Relaxed structures: Fm-3m SrTe(100) on Fm-3m PbTe(100)

5 cells of SrTe(100) on 5 of PbTe(100), with [03-1] along [01-3]; the film is strained by −2.6% and −2.6% in the plane and +0.9% along its normal. The learned potential PET-MAD placed the film on the substrate, for up to three pairs of terminations. DFT then relaxed up to 6 Å on each side of the interface, with the rest of the substrate held and the rest of the film rigid, and the same atoms of each slab alone.

The interface (35 Pb, 30 Sr and 65 Te atoms), relaxed in r2SCAN+rVV10:
130
Lattice="4.6017 9.2034 0 -9.2034 4.6017 0 0 0 53.76" pbc="T T F"
Te -2.306 2.303 7.001
Te -6.907 6.905 7.001
Te -2.306 6.905 7.001
Te 2.296 6.905 7.001
Te -2.306 11.506 7.001
Pb -0.006 0.011 7.151
Pb -4.607 4.613 7.151
Pb -0.006 4.613 7.151
Pb -4.607 9.214 7.151
Pb -0.006 9.214 7.151
Pb -2.298 2.302 10.123
Pb -6.9 6.903 10.123
Pb -2.298 6.903 10.123
Pb 2.304 6.903 10.123
Pb -2.298 11.505 10.123
Te -4.602 4.597 10.223
Te 0 4.597 10.223
Te -4.602 9.199 10.223
Te 0 9.199 10.223
Te -4.602 13.801 10.223
Pb 0 0 13.516
Te -2.301 2.301 13.516
Pb -4.602 4.602 13.516
Pb 0 4.602 13.516
Te -6.902 6.902 13.516
Te -2.301 6.902 13.516
Te 2.301 6.902 13.516
Pb -4.602 9.203 13.516
Pb 0 9.203 13.516
Te -2.301 11.504 13.516
Te 0 0 16.77
Pb -2.301 2.301 16.77
Te -4.602 4.602 16.77
Te 0 4.602 16.77
Pb -6.902 6.902 16.77
Pb -2.301 6.902 16.77
Pb 2.301 6.902 16.77
Te -4.602 9.203 16.77
Te 0 9.203 16.77
Pb -2.301 11.504 16.77
Pb 0 0 20.024
Te -2.301 2.301 20.024
Pb -4.602 4.602 20.024
Pb 0 4.602 20.024
Te -6.902 6.902 20.024
Te -2.301 6.902 20.024
Te 2.301 6.902 20.024
Pb -4.602 9.203 20.024
Pb 0 9.203 20.024
Te -2.301 11.504 20.024
Te -0.002 4.584 23.25
Te -4.622 4.584 23.35
Pb -2.296 11.482 23.291
Pb -2.269 2.31 23.364
Pb -6.924 6.925 23.367
Pb -2.272 6.853 23.364
Pb 2.261 6.862 23.368
Te -4.59 9.189 23.365
Te -0.004 9.203 23.353
Te -4.602 13.773 23.363
Pb -4.723 4.644 26.432
Pb -4.637 13.652 26.433
Te -2.241 2.296 26.477
Pb 0.014 4.574 26.538
Te -2.292 6.815 26.468
Te -6.904 6.94 26.491
Te 2.235 6.887 26.483
Pb -4.454 9.128 26.451
Pb 0.082 9.321 26.455
Te -2.3 11.48 26.534
Te 0.005 4.469 29.841
Sr -0.476 1.248 30.002
Sr -3.21 4.945 29.992
Te -6.414 5.352 29.987
Sr 0.49 7.68 29.987
Te -2.776 8.182 30.007
Sr -5.981 8.581 29.991
Te 0.893 10.88 29.989
Sr -2.297 11.369 30.011
Te -5.481 11.844 30.004
Te -0.453 1.256 33.309
Sr 0.007 4.464 33.324
Te -3.2 4.919 33.306
Sr -6.429 5.372 33.321
Te 0.465 7.669 33.309
Sr -2.762 8.154 33.326
Te -5.992 8.603 33.309
Sr 0.915 10.895 33.323
Sr -5.506 11.829 33.325
Te -2.294 11.366 33.36
Sr -0.454 1.24 36.675
Te 0.006 4.461 36.675
Sr -3.215 4.921 36.675
Te -6.436 5.381 36.675
Sr 0.466 7.682 36.675
Te -2.755 8.143 36.675
Sr -5.976 8.603 36.675
Te 0.926 10.903 36.675
Sr -2.295 11.364 36.675
Te -5.516 11.824 36.675
Te -0.454 1.24 40.043
Sr 0.006 4.461 40.043
Te -3.215 4.921 40.043
Sr -6.436 5.381 40.043
Te 0.466 7.682 40.043
Sr -2.755 8.143 40.043
Te -5.976 8.603 40.043
Sr 0.926 10.903 40.043
Te -2.295 11.364 40.043
Sr -5.516 11.824 40.043
Sr -0.448 1.242 43.414
Te 0.012 4.465 43.368
Sr -3.209 4.924 43.414
Te -6.43 5.386 43.368
Sr 0.472 7.685 43.414
Te -2.749 8.146 43.368
Sr -5.97 8.605 43.414
Te 0.933 10.908 43.368
Sr -2.289 11.366 43.414
Te -5.51 11.828 43.368
Sr 0.013 4.465 46.643
Sr -6.429 5.385 46.643
Sr -2.748 8.146 46.643
Sr 0.933 10.907 46.643
Sr -5.509 11.827 46.643
Te -0.447 1.245 46.784
Te -3.208 4.926 46.784
Te 0.474 7.687 46.784
Te -5.969 8.608 46.784
Te -2.287 11.369 46.784

The strained slab of Fm-3m SrTe(100) alone (30 Sr and 30 Te atoms), relaxed in r2SCAN+rVV10:
60
Lattice="4.6017 9.2034 0 -9.2034 4.6017 0 0 0 30.24" pbc="T T F"
Te 0.011 4.461 6.696
Te -6.43 5.38 6.696
Te -2.749 8.141 6.696
Te 0.932 10.903 6.697
Te -5.51 11.823 6.697
Sr -0.449 1.238 6.835
Sr -3.21 4.919 6.835
Sr 0.471 7.681 6.835
Sr -5.971 8.601 6.835
Sr -2.289 11.361 6.836
Te -0.451 1.238 10.109
Sr 0.009 4.457 10.061
Te -3.212 4.919 10.109
Sr -6.434 5.378 10.06
Te 0.469 7.68 10.109
Sr -2.753 8.139 10.062
Te -5.973 8.6 10.109
Sr 0.929 10.899 10.064
Te -2.292 11.361 10.11
Sr -5.513 11.82 10.061
Sr -0.456 1.235 13.435
Te 0.005 4.456 13.435
Sr -3.217 4.916 13.435
Te -6.438 5.376 13.435
Sr 0.465 7.677 13.435
Te -2.756 8.137 13.435
Sr -5.978 8.598 13.435
Te 0.925 10.898 13.435
Sr -2.296 11.359 13.435
Te -5.518 11.819 13.435
Te -0.456 1.235 16.804
Sr 0.005 4.456 16.804
Te -3.217 4.916 16.804
Sr -6.438 5.376 16.804
Te 0.465 7.677 16.804
Sr -2.756 8.137 16.804
Te -5.978 8.598 16.804
Sr 0.925 10.898 16.804
Te -2.296 11.359 16.804
Sr -5.518 11.819 16.804
Te 0.011 4.46 20.128
Te -6.432 5.38 20.128
Te -2.75 8.141 20.128
Te 0.931 10.902 20.128
Te -5.511 11.823 20.128
Sr -0.45 1.237 20.175
Sr -3.211 4.919 20.175
Sr 0.471 7.68 20.175
Sr -5.972 8.6 20.175
Sr -2.29 11.361 20.175
Sr 0.011 4.46 23.404
Sr -6.431 5.38 23.404
Sr -2.75 8.141 23.404
Sr 0.932 10.902 23.404
Sr -5.511 11.822 23.404
Te -0.448 1.24 23.544
Te -3.209 4.921 23.544
Te 0.472 7.682 23.544
Te -5.97 8.603 23.544
Te -2.289 11.364 23.544
